Relaxed point defects in VTi4C5 (I4/m)

Each is one defect in a periodic cell, named by the atoms that it adds and removes. Nearby atoms may have rearranged, and its site needn't be the most stable one. Unless it was free, the lattice is the bulk crystal's, which may come from another functional.

Cu in place of one Ti atom (C40CuTi31V8), relaxed in r2SCAN:
80
Lattice="-6.7794 6.7794 0 -6.7794 -6.7794 0 6.7794 0 8.5761" pbc="T T T"
V -6.766 -6.739 0
C -6.157 -4.777 0
Ti -8.157 -4.046 0
C -10.168 -3.384 0
Ti -5.406 -2.759 0
C -7.447 -2.004 0
Ti -2.705 -1.355 0
Ti -9.504 -1.331 0
C -11.568 -0.666 0
C -4.763 -0.679 0
V -6.78 -0.028 0
C -8.706 0.649 0
C -2.018 0.67 0
Cu -10.841 1.335 0
Ti -4.066 1.359 0
C -6.095 2.017 0
Ti -8.161 2.693 0
C -10.166 3.368 0
Ti -5.435 4.057 0
C -7.458 4.763 0
Ti -6.105 -4.748 2.136
C -5.393 -2.73 2.142
Ti -7.448 -2.029 2.146
Ti -0.675 -2.029 2.138
C -9.502 -1.368 2.138
C -2.712 -1.377 2.14
Ti -4.741 -0.685 2.139
C -6.774 -0.005 2.145
C 0.006 0.01 2.139
Ti -8.812 0.674 2.136
Ti -2.027 0.677 2.143
C -4.064 1.384 2.147
Ti -6.113 2.026 2.141
C -8.17 2.708 2.142
C -1.389 2.723 2.144
V -3.396 3.404 2.141
C -5.398 4.066 2.14
Ti -4.747 6.129 2.129
C -4.053 -5.372 2.167
V -3.399 -3.426 2.16
Ti -4.063 -5.421 4.306
Ti -1.361 -4.061 4.29
C -3.392 -3.389 4.294
Ti -5.421 -2.717 4.293
C -7.451 -2.006 4.29
C -0.672 -2.006 4.287
Ti -2.718 -1.358 4.287
C -4.773 -0.671 4.288
C 2.006 -0.671 4.289
V -6.773 0.003 4.297
V 0.006 0.003 4.279
C -8.783 0.673 4.292
C -2.003 0.673 4.284
Ti -4.063 1.358 4.27
C -6.11 2.004 4.284
C 0.67 2.004 4.292
Ti -1.361 2.718 4.286
C -3.392 3.39 4.282
Ti -5.421 4.062 4.283
Ti -2.718 5.421 4.289
Ti -2.027 -6.102 6.433
C -1.389 -4.056 6.432
V -3.396 -3.376 6.436
C -5.398 -2.713 6.436
C 1.387 -2.73 6.434
Ti -0.669 -2.029 6.43
C -2.723 -1.368 6.438
Ti -4.747 -0.65 6.447
Ti 2.038 -0.685 6.437
C -6.773 0.01 6.437
C 0.006 -0.005 6.431
Ti -2.032 0.674 6.44
C -4.053 1.407 6.409
C 2.716 1.384 6.429
Ti -6.105 2.032 6.44
Ti 0.667 2.026 6.435
C -1.391 2.708 6.434
V -3.399 3.354 6.416
Ti -0.675 4.751 6.438
C -2.712 5.402 6.436

Cu in place of one V atom (C40CuTi32V7), relaxed in r2SCAN:
80
Lattice="-6.7794 6.7794 0 -6.7794 -6.7794 0 6.7794 0 8.5761" pbc="T T T"
C -6.098 -4.74 0
Ti -8.123 -4.091 0
C -3.39 -3.39 0
Ti -5.406 -2.709 0
C -7.452 -2.004 0
Ti -9.489 -1.374 0
Ti -2.689 -1.343 0
C -11.519 -0.681 0
C -4.776 -0.673 0
V -6.779 0 0
Cu 0 0 0
C -8.783 0.673 0
C -2.04 0.681 0
Ti -10.87 1.343 0
Ti -4.07 1.374 0
C -6.107 2.004 0
Ti -8.153 2.709 0
C -3.39 3.39 0
Ti -5.436 4.091 0
C -7.46 4.74 0
C -4.071 -5.401 2.145
V -3.39 -3.39 2.137
C -5.391 -2.717 2.142
Ti -7.447 -2.035 2.14
C -9.496 -1.389 2.142
C -2.708 -1.378 2.145
Ti -4.744 -0.668 2.14
C -6.779 0 2.129
Ti -8.815 0.668 2.14
C -4.063 1.389 2.142
Ti -6.112 2.035 2.14
C -8.168 2.717 2.142
C -1.378 2.708 2.145
V -3.39 3.39 2.137
C -5.401 4.071 2.145
Ti -6.113 -4.763 2.154
Ti -0.666 -2.017 2.154
Ti -2.017 0.666 2.154
Ti -4.763 6.113 2.154
C 0 0 2.296
Ti -4.06 -5.418 4.288
Ti -1.361 -4.06 4.288
C -3.39 -3.39 4.288
Ti -5.418 -2.719 4.288
C -7.453 -2.014 4.275
C -0.673 -2.014 4.301
Ti -2.719 -1.361 4.288
C -4.765 -0.673 4.275
C 2.014 -0.673 4.301
V -6.779 0 4.264
V 0 0 4.312
C -8.794 0.673 4.275
C -2.014 0.673 4.301
Ti -4.06 1.361 4.288
C -6.106 2.014 4.275
C 0.673 2.014 4.301
Ti -1.361 2.719 4.288
C -3.39 3.39 4.288
Ti -5.418 4.06 4.288
Ti -2.719 5.418 4.288
C -6.779 0 6.28
Ti -2.017 -6.113 6.422
C -1.378 -4.071 6.431
V -3.39 -3.39 6.439
C -5.401 -2.708 6.431
C 1.389 -2.717 6.434
Ti -0.668 -2.035 6.436
C -2.717 -1.389 6.434
Ti -4.763 -0.666 6.422
Ti 2.035 -0.668 6.436
C 0 0 6.447
Ti -2.035 0.668 6.436
C -4.071 1.378 6.431
C 2.717 1.389 6.434
Ti -6.113 2.017 6.422
Ti 0.668 2.035 6.436
C -1.389 2.717 6.434
V -3.39 3.39 6.439
Ti -0.666 4.763 6.422
C -2.708 5.401 6.431

Cu in place of one C atom (C39CuTi32V8), relaxed in r2SCAN:
80
Lattice="-6.7794 6.7794 0 -6.7794 -6.7794 0 6.7794 0 8.5761" pbc="T T T"
Ti -8.131 -4.081 0.009
Ti -2.698 -1.351 0.009
V -6.779 0 0.042
Ti -10.861 1.351 0.009
Ti -5.428 4.081 0.009
C -4.071 -5.405 2.144
Ti -6.043 -4.565 2.144
V -3.39 -3.39 2.144
C -5.384 -2.694 2.144
Ti -0.736 -2.214 2.144
Ti -7.447 -2.018 2.144
C -9.474 -1.396 2.144
C -2.709 -1.375 2.144
Ti -4.761 -0.668 2.144
C -6.779 0 2.144
Cu 0 0 2.144
Ti -8.798 0.668 2.144
Ti -2.214 0.736 2.144
C -4.085 1.396 2.144
Ti -6.111 2.018 2.144
C -8.175 2.694 2.144
C -1.375 2.709 2.144
V -3.39 3.39 2.144
C -5.405 4.071 2.144
Ti -4.565 6.043 2.144
V -6.779 0 4.246
Ti -4.081 -5.428 4.279
Ti -1.372 -4.081 4.312
C -3.39 -3.39 4.292
Ti -5.407 -2.698 4.312
C -7.451 -2.005 4.289
C -0.67 -1.995 4.294
Ti -2.698 -1.351 4.279
C -4.774 -0.672 4.289
C 1.995 -0.67 4.294
C -8.785 0.672 4.289
C -1.995 0.67 4.294
Ti -4.081 1.372 4.312
C -6.108 2.005 4.289
C 0.67 1.995 4.294
Ti -1.351 2.698 4.279
C -3.39 3.39 4.292
Ti -5.428 4.081 4.279
Ti -2.698 5.407 4.312
V 0 0 4.548
Ti -2.056 -6.099 6.408
C -1.387 -4.057 6.422
V -3.39 -3.39 6.432
C -5.393 -2.722 6.422
C 1.387 -2.722 6.442
C -2.722 -1.387 6.442
Ti -4.723 -0.68 6.408
C -6.779 0 6.416
C 0 0 6.448
C -4.057 1.387 6.422
C 2.722 1.387 6.442
Ti -6.099 2.056 6.408
C -1.387 2.722 6.442
V -3.39 3.39 6.432
Ti -0.68 4.723 6.408
C -2.722 5.393 6.422
Ti -0.68 -2.056 6.456
Ti 2.056 -0.68 6.456
Ti -2.056 0.68 6.456
Ti 0.68 2.056 6.456
V -6.779 0 8.316
C 0.67 -4.784 8.57
C -3.39 -3.39 8.572
Ti 1.372 -2.698 8.552
C -0.672 -2.005 8.575
Ti -2.698 -1.372 8.552
C -4.784 -0.67 8.57
C 2.005 -0.672 8.575
C -2.005 0.672 8.575
C 4.784 0.67 8.57
Ti 2.698 1.372 8.552
C 0.672 2.005 8.575
Ti -1.372 2.698 8.552
C -3.39 3.39 8.572
C -0.67 4.784 8.57
